Relaxed structures from a DFT study of Si substituting for Al at the Σ5 (310)[001] symmetric tilt grain boundary in L12 Al3Sc

They can include metastable forms and reference structures, such as a clean host or a free molecule. Learned potentials proposed many of the starting structures, and made any amorphous part.

A bicrystal and its third vector (Al131Sc44Si), relaxed in r2SCAN:
176
Lattice="8.1732 0 0 4.0866 12.923 0.0077 0 0.0174 29.1066" pbc="T T T"
Al 3.064 8.678 0.647
Al 7.152 8.678 0.647
Al 3.065 2.185 0.863
Al 7.151 2.186 0.863
Al 1.021 0.28 1.244
Al 5.108 0.279 1.244
Al 5.108 6.668 1.208
Al 9.194 6.669 1.207
Al 3.064 4.718 1.861
Al 7.151 4.718 1.861
Sc 7.151 11.261 1.943
Sc 11.238 11.261 1.943
Al 5.108 9.308 2.429
Al 9.194 9.308 2.429
Al 1.021 2.924 2.501
Al 5.108 2.924 2.501
Al 3.064 0.917 3.249
Al 7.151 0.917 3.249
Sc 3.064 7.356 3.216
Sc 7.151 7.356 3.216
Al 5.108 11.905 3.848
Al 9.194 11.904 3.848
Al 5.108 5.431 3.856
Al 9.194 5.431 3.854
Sc 3.065 3.519 4.531
Sc 7.151 3.519 4.531
Al 7.151 9.946 4.488
Al 11.238 9.946 4.488
Al 1.021 1.564 5.143
Al 5.108 1.564 5.144
Al 5.108 8.014 5.149
Al 9.194 8.013 5.149
Al 3.064 6.082 5.812
Al 7.152 6.082 5.812
Sc 7.151 12.544 5.782
Sc 11.238 12.544 5.782
Al 5.108 10.594 6.43
Al 9.194 10.595 6.43
Al 5.108 4.152 6.466
Al 9.194 4.156 6.464
Al 3.066 2.206 7.099
Al 7.15 2.206 7.099
Sc 3.065 8.652 7.11
Sc 7.151 8.652 7.11
Al 1.021 0.265 7.723
Al 5.108 0.266 7.723
Al 5.108 6.72 7.747
Al 9.194 6.72 7.744
Sc 3.063 4.787 8.419
Sc 7.152 4.787 8.419
Al 7.153 11.241 8.364
Al 11.236 11.241 8.364
Al 1.021 2.843 9.045
Al 5.108 9.285 9.045
Al 9.194 9.287 9.043
Al 5.108 2.846 9.051
Sc 3.063 0.893 9.661
Sc 7.153 0.893 9.661
Al 3.065 7.349 9.756
Al 7.151 7.349 9.756
Al 9.195 5.442 10.35
Al 5.108 11.893 10.283
Al 9.194 11.896 10.289
Al 5.108 5.476 10.365
Sc 7.151 9.958 10.906
Sc 11.237 9.958 10.906
Al 3.054 3.433 10.977
Al 7.162 3.433 10.977
Al 1.021 1.531 11.615
Al 5.108 1.518 11.623
Al 5.108 8.046 11.762
Al 9.194 8.055 11.752
Al 7.152 12.491 12.305
Al 11.237 12.491 12.305
Sc 3.01 5.962 12.401
Sc 7.205 5.962 12.401
Si 9.195 3.989 12.633
Al 5.108 4.03 12.654
Al 5.108 10.684 12.774
Al 9.194 10.682 12.778
Sc 3.029 2.281 13.746
Sc 7.187 2.281 13.746
Al 1.021 0.214 14.002
Al 5.108 0.23 14.001
Sc 3.078 8.978 14.132
Sc 7.137 8.978 14.132
Al 5.108 6.825 14.165
Al 9.194 6.901 14.21
Al 9.194 4.291 15.096
Al 5.107 4.28 15.174
Al 5.108 10.783 15.419
Al 9.194 10.783 15.417
Al 3.067 6.291 15.75
Al 7.149 6.291 15.75
Al 7.152 12.684 15.788
Al 11.237 12.684 15.787
Al 5.108 8.241 16.406
Al 9.194 8.254 16.433
Sc 1.021 1.701 16.481
Sc 5.108 1.701 16.482
Al 3.06 3.653 16.946
Al 7.155 3.653 16.946
Al 7.149 10.038 17.053
Al 11.24 10.038 17.053
Sc 9.194 5.6 17.742
Sc 5.108 5.598 17.751
Al 5.108 12.044 17.799
Al 9.194 12.045 17.8
Al 3.065 1.056 18.388
Al 7.151 1.056 18.388
Al 3.065 7.526 18.403
Al 7.15 7.526 18.403
Al 1.021 3.016 19.02
Al 5.108 3.014 19.024
Sc 5.108 9.441 19.08
Sc 9.194 9.443 19.081
Al 3.063 4.945 19.684
Al 7.152 4.945 19.684
Al 7.15 11.398 19.691
Al 11.238 11.398 19.691
Sc 1.021 0.419 20.324
Sc 5.108 0.418 20.326
Al 5.108 6.876 20.352
Al 9.194 6.877 20.352
Al 3.065 2.366 20.969
Al 7.15 2.366 20.969
Al 3.065 8.807 21.01
Al 7.15 8.807 21.01
Sc 5.108 4.305 21.647
Sc 9.194 4.304 21.644
Al 5.108 10.757 21.648
Al 9.194 10.757 21.649
Al 3.064 6.239 22.28
Al 7.152 6.239 22.28
Al 7.151 12.695 22.27
Al 11.238 12.695 22.27
Al 1.021 1.718 22.907
Al 5.108 1.718 22.908
Sc 5.108 8.175 22.959
Sc 9.194 8.175 22.959
Al 3.064 3.67 23.581
Al 7.151 3.67 23.581
Al 7.151 10.116 23.603
Al 11.238 10.116 23.603
Sc 5.108 12.07 24.209
Sc 9.194 12.07 24.21
Al 5.108 5.604 24.279
Al 9.194 5.604 24.278
Al 3.064 1.066 24.836
Al 7.151 1.066 24.836
Al 3.064 7.496 24.897
Al 7.151 7.496 24.897
Sc 1.021 3.007 25.446
Sc 5.108 3.007 25.447
Al 5.108 9.525 25.549
Al 9.194 9.525 25.549
Al 7.151 11.444 26.184
Al 11.238 11.444 26.184
Al 3.064 4.901 26.298
Al 7.152 4.901 26.298
Al 1.021 0.484 26.855
Al 5.108 0.484 26.854
Sc 5.108 6.94 26.902
Sc 9.194 6.94 26.903
Al 3.065 8.927 27.221
Al 7.151 8.927 27.221
Al 3.065 2.297 27.324
Al 7.151 2.297 27.324
Sc 5.108 10.732 28.331
Sc 9.194 10.732 28.33
Al 7.151 12.775 28.562
Al 11.237 12.775 28.562
Sc 5.108 4.027 28.679
Sc 9.194 4.026 28.679
Al 3.065 6.158 28.726
Al 7.151 6.157 28.726

A bicrystal and its third vector (Al65Sc22Si), relaxed in r2SCAN:
88
Lattice="4.0866 0 0.0001 0 12.923 0.0119 0.0004 0.0268 29.0958" pbc="T T T"
Al 3.064 8.674 0.651
Al 3.065 2.18 0.867
Al 1.021 0.275 1.246
Al 1.021 6.666 1.212
Al 3.064 4.715 1.865
Sc 3.065 11.257 1.947
Al 1.021 9.303 2.433
Al 1.021 2.922 2.506
Sc 3.065 7.352 3.222
Al 3.065 0.912 3.253
Al 1.021 5.428 3.86
Al 1.021 11.899 3.852
Sc 3.065 3.517 4.535
Al 3.065 9.942 4.494
Al 1.021 1.561 5.147
Al 1.021 8.009 5.156
Al 3.065 6.079 5.817
Sc 3.065 12.54 5.788
Al 1.021 10.589 6.436
Al 1.022 4.152 6.469
Al 3.065 2.204 7.103
Sc 3.065 8.646 7.121
Al 1.021 0.261 7.727
Al 1.021 6.716 7.756
Sc 3.065 4.787 8.427
Al 3.065 11.236 8.37
Al 1.021 2.842 9.044
Al 1.021 9.279 9.056
Sc 3.065 0.891 9.665
Al 3.065 7.338 9.779
Al 1.021 11.893 10.291
Al 1.022 5.444 10.371
Sc 3.065 9.96 10.917
Al 3.065 3.426 10.951
Al 1.021 1.536 11.612
Al 1.021 8.039 11.764
Al 3.065 12.5 12.312
Sc 3.065 5.91 12.438
Si 1.022 3.988 12.626
Al 1.021 10.695 12.781
Sc 3.065 2.319 13.72
Al 1.021 0.249 13.996
Sc 3.065 9.006 14.137
Al 1.022 6.906 14.197
Al 1.022 4.301 15.079
Al 1.022 10.811 15.418
Al 3.065 6.305 15.738
Al 3.065 12.705 15.772
Al 1.021 8.267 16.422
Sc 1.022 1.718 16.472
Al 3.065 3.668 16.912
Al 3.065 10.055 17.05
Sc 1.022 5.608 17.727
Al 1.022 12.06 17.797
Al 3.065 1.073 18.378
Al 3.065 7.537 18.395
Al 1.022 3.032 19.01
Sc 1.022 9.455 19.075
Al 3.065 4.958 19.672
Al 3.065 11.414 19.685
Sc 1.022 0.435 20.318
Al 1.022 6.888 20.342
Al 3.065 2.382 20.96
Al 3.065 8.82 21.003
Sc 1.022 4.319 21.637
Al 1.022 10.771 21.642
Al 3.066 6.254 22.271
Al 3.066 12.709 22.263
Al 1.022 1.733 22.901
Sc 1.022 8.189 22.949
Al 3.065 3.686 23.575
Al 3.066 10.129 23.594
Sc 1.022 12.084 24.201
Al 1.022 5.619 24.271
Al 3.065 1.079 24.832
Al 3.066 7.51 24.89
Sc 1.022 3.022 25.443
Al 1.023 9.538 25.541
Al 3.066 11.458 26.176
Al 3.066 4.917 26.292
Al 1.022 0.498 26.848
Sc 1.022 6.954 26.897
Al 3.066 8.941 27.214
Al 3.066 2.311 27.319
Sc 1.023 10.746 28.326
Al 3.066 12.788 28.555
Sc 1.022 4.042 28.674
Al 3.066 6.172 28.718
